Relaxed crystal structures

CsAlSb4 (Pnma), relaxed in HSE06:
{"group": "Pnma", "cell": {"a": 10.925, "b": 4.26, "c": 18.804}, "sites": [["Cs", "4c", 0.6724, 0.75, 0.0681], ["Al", "4c", 0.1656, 0.25, 0.1339], ["Sb", "4c", 0.31, 0.75, 0.1116], ["Sb", "4c", 0.0796, 0.25, 0.2679], ["Sb", "4c", 0.9679, 0.25, 0.0472], ["Sb", "4c", 0.9072, 0.75, 0.2482]]}

In4AlSbAs4 (I-4), relaxed in HSE06:
{"group": "I-4", "cell": {"a": 9.641, "c": 6.102}, "sites": [["Al", "2a", 0, 0, 0], ["In", "8g", 0.3949, 0.7884, 0.9856], ["As", "8g", 0.0947, 0.1878, 0.2351], ["Sb", "2d", 0, 0.5, 0.75]]}

In4GaSbAs4 (I-4), relaxed in HSE06:
{"group": "I-4", "cell": {"a": 9.649, "c": 6.104}, "sites": [["Ga", "2a", 0, 0, 0], ["In", "8g", 0.3947, 0.7885, 0.9861], ["As", "8g", 0.0945, 0.1884, 0.2357], ["Sb", "2d", 0, 0.5, 0.75]]}

In5SbAs4 (I-4), relaxed in HSE06:
{"group": "I-4", "cell": {"a": 9.792, "c": 6.198}, "sites": [["In", "2a", 0, 0, 0], ["In", "8g", 0.3957, 0.7923, 0.9855], ["As", "8g", 0.0999, 0.1966, 0.2504], ["Sb", "2d", 0, 0.5, 0.75]]}

In14AlSb3As12 (I-4), relaxed in HSE06:
{"group": "I-4", "cell": {"a": 9.741, "c": 18.493}, "sites": [["Al", "2a", 0, 0, 0], ["In", "4e", 0, 0, 0.3336], ["In", "8g", 0.39, 0.7928, 0.9953], ["In", "8g", 0.3983, 0.7899, 0.3295], ["In", "8g", 0.3979, 0.7905, 0.6608], ["As", "8g", 0.0952, 0.1847, 0.0793], ["As", "8g", 0.097, 0.1988, 0.4169], ["As", "8g", 0.1023, 0.1973, 0.7492], ["Sb", "2c", 0, 0.5, 0.25], ["Sb", "4f", 0, 0.5, 0.5828]]}

In14AlSb3As12 (P1), relaxed in HSE06:
{"group": "P1", "cell": {"a": 9.738, "b": 9.746, "c": 11.54, "alpha": 64.93, "beta": 65.01, "gamma": 89.95}, "sites": [["Al", "1a", 0.4004, 0.7957, 0.9902], ["In", "1a", 0.0055, -0.0008, 0.0001], ["In", "1a", 0.3328, 0.336, 0.3318], ["In", "1a", 0.6637, 0.6674, 0.6685], ["In", "1a", 0.7345, 0.1307, 0.3232], ["In", "1a", 0.067, 0.4633, 0.657], ["In", "1a", 0.6087, 0.2072, 0.9912], ["In", "1a", 0.947, 0.5502, 0.3206], ["In", "1a", 0.277, 0.8798, 0.659], ["In", "1a", 0.7824, 0.6003, 0.0097], ["In", "1a", 0.1245, 0.9326, 0.3418], ["In", "1a", 0.4564, 0.2621, 0.6784], ["In", "1a", 0.2036, 0.3957, 0.0089], ["In", "1a", 0.5349, 0.7231, 0.3415], ["In", "1a", 0.8665, 0.0547, 0.6785], ["As", "1a", 0.019, 0.1153, 0.1668], ["As", "1a", 0.35, 0.4429, 0.5026], ["As", "1a", 0.6675, 0.7806, 0.8411], ["As", "1a", 0.817, 0.7205, 0.1659], ["As", "1a", 0.1501, 0.0534, 0.5011], ["As", "1a", 0.4832, 0.3855, 0.8346], ["As", "1a", 0.2879, 0.9737, 0.841], ["As", "1a", 0.6118, 0.3145, 0.1663], ["As", "1a", 0.9455, 0.6514, 0.501], ["As", "1a", 0.8895, 0.1809, 0.8336], ["As", "1a", 0.2299, 0.5311, 0.1576], ["As", "1a", 0.5531, 0.85, 0.4979], ["Sb", "1a", 0.4158, 0.9092, 0.1593], ["Sb", "1a", 0.7542, 0.2525, 0.4972], ["Sb", "1a", 0.0803, 0.5849, 0.8331]]}

In14AlSb3As12 (P1), relaxed in HSE06:
{"group": "P1", "cell": {"a": 7.546, "b": 11.522, "c": 11.529, "alpha": 73.39, "beta": 109.07, "gamma": 109.1}, "sites": [["Al", "1a", -0.0005, 0.0005, -0.0001], ["In", "1a", 0.6674, 0.3332, 0.3332], ["In", "1a", 0.3329, 0.6665, 0.6666], ["In", "1a", 0.8658, 0.3257, 0.7286], ["In", "1a", 0.5357, 0.6647, 0.0575], ["In", "1a", 0.1971, 0.995, 0.3862], ["In", "1a", 0.1141, 0.6643, 0.2623], ["In", "1a", 0.7859, 0.9966, 0.6031], ["In", "1a", 0.444, 0.3252, 0.9331], ["In", "1a", 0.4122, 0.9984, 0.8125], ["In", "1a", 0.0787, 0.3301, 0.1413], ["In", "1a", 0.7465, 0.6635, 0.4787], ["In", "1a", 0.6067, 0.0109, 0.1968], ["In", "1a", 0.2735, 0.3454, 0.5313], ["In", "1a", 0.94, 0.6808, 0.8679], ["As", "1a", 0.9685, 0.0812, 0.1702], ["As", "1a", 0.3452, 0.077, 0.987], ["As", "1a", 0.7785, 0.0767, 0.7967], ["As", "1a", 0.9026, 0.7662, 0.0463], ["As", "1a", 0.6376, 0.4158, 0.5165], ["As", "1a", 0.3014, 0.7511, 0.8478], ["As", "1a", 0.0313, 0.4164, 0.3163], ["As", "1a", 0.6981, 0.7495, 0.6528], ["As", "1a", 0.4375, 0.4161, 0.1173], ["As", "1a", 0.1021, 0.7472, 0.4503], ["As", "1a", 0.5676, 0.085, 0.3826], ["As", "1a", 0.23, 0.4182, 0.7152], ["Sb", "1a", 0.8298, 0.4177, 0.9174], ["Sb", "1a", 0.5011, 0.7491, 0.2512], ["Sb", "1a", 0.1693, 0.0833, 0.5813]]}

In4SbAs3 (Pmn21), relaxed in HSE06:
{"group": "Pmn2_1", "cell": {"a": 8.775, "b": 7.595, "c": 7.209}, "sites": [["As", "2a", 0, 0.1726, 0], ["As", "4b", 0.2513, 0.3344, 0.5005], ["Sb", "2a", 0, 0.835, 0.5002], ["In", "2a", 0, 0.1837, 0.6315], ["In", "2a", 0, 0.8385, 0.1086], ["In", "4b", 0.2599, 0.6597, 0.6318]]}

In19AlSb4As16 (P1), relaxed in HSE06:
{"group": "P1", "cell": {"a": 10.388, "b": 10.389, "c": 11.517, "alpha": 103.71, "beta": 76.3, "gamma": 93.02}, "sites": [["Al", "1a", 0.9956, 0.1328, 0.6011], ["In", "1a", 0.4951, 0.6327, 0.6019], ["In", "1a", 0.4084, 0.7212, -0.0043], ["In", "1a", 0.9082, 0.2226, -0.006], ["In", "1a", 0.2826, 0.8242, 0.4012], ["In", "1a", 0.7868, 0.3196, 0.3974], ["In", "1a", 0.197, 0.9324, 0.7871], ["In", "1a", 0.7007, 0.4291, 0.7869], ["In", "1a", 0.0916, 0.0381, 0.2132], ["In", "1a", 0.5917, 0.5378, 0.2128], ["In", "1a", 0.4717, 0.1346, 0.001], ["In", "1a", 0.9718, 0.6355, 0.0013], ["In", "1a", 0.3688, 0.2557, 0.4028], ["In", "1a", 0.874, 0.762, 0.4028], ["In", "1a", 0.2814, 0.3425, 0.7945], ["In", "1a", 0.7866, 0.8485, 0.7945], ["In", "1a", 0.1877, 0.4436, 0.1889], ["In", "1a", 0.6868, 0.942, 0.1879], ["In", "1a", 0.0793, 0.5433, 0.6098], ["In", "1a", 0.5863, 0.0498, 0.6097], ["Sb", "1a", 0.1665, 0.8342, 0.0002], ["Sb", "1a", 0.6658, 0.3336, 0.0005], ["Sb", "1a", 0.4835, 0.0169, 0.4001], ["Sb", "1a", 0.9817, 0.5184, 0.3986], ["As", "1a", 0.0591, 0.9483, 0.4153], ["As", "1a", 0.5608, 0.4347, 0.4066], ["As", "1a", 0.9704, 0.0382, 0.7851], ["As", "1a", 0.4686, 0.5284, 0.7941], ["As", "1a", 0.8675, 0.1313, 0.1958], ["As", "1a", 0.3662, 0.635, 0.2002], ["As", "1a", 0.7809, 0.227, 0.5961], ["As", "1a", 0.2655, 0.7285, 0.5979], ["As", "1a", 0.5893, 0.9113, -0.0081], ["As", "1a", 0.0885, 0.4122, -0.0065], ["As", "1a", 0.3835, 0.1166, 0.8002], ["As", "1a", 0.8813, 0.619, 0.802], ["As", "1a", 0.2818, 0.2173, 0.2], ["As", "1a", 0.7827, 0.7174, 0.2013], ["As", "1a", 0.1721, 0.308, 0.6026], ["As", "1a", 0.6814, 0.8176, 0.6027]]}
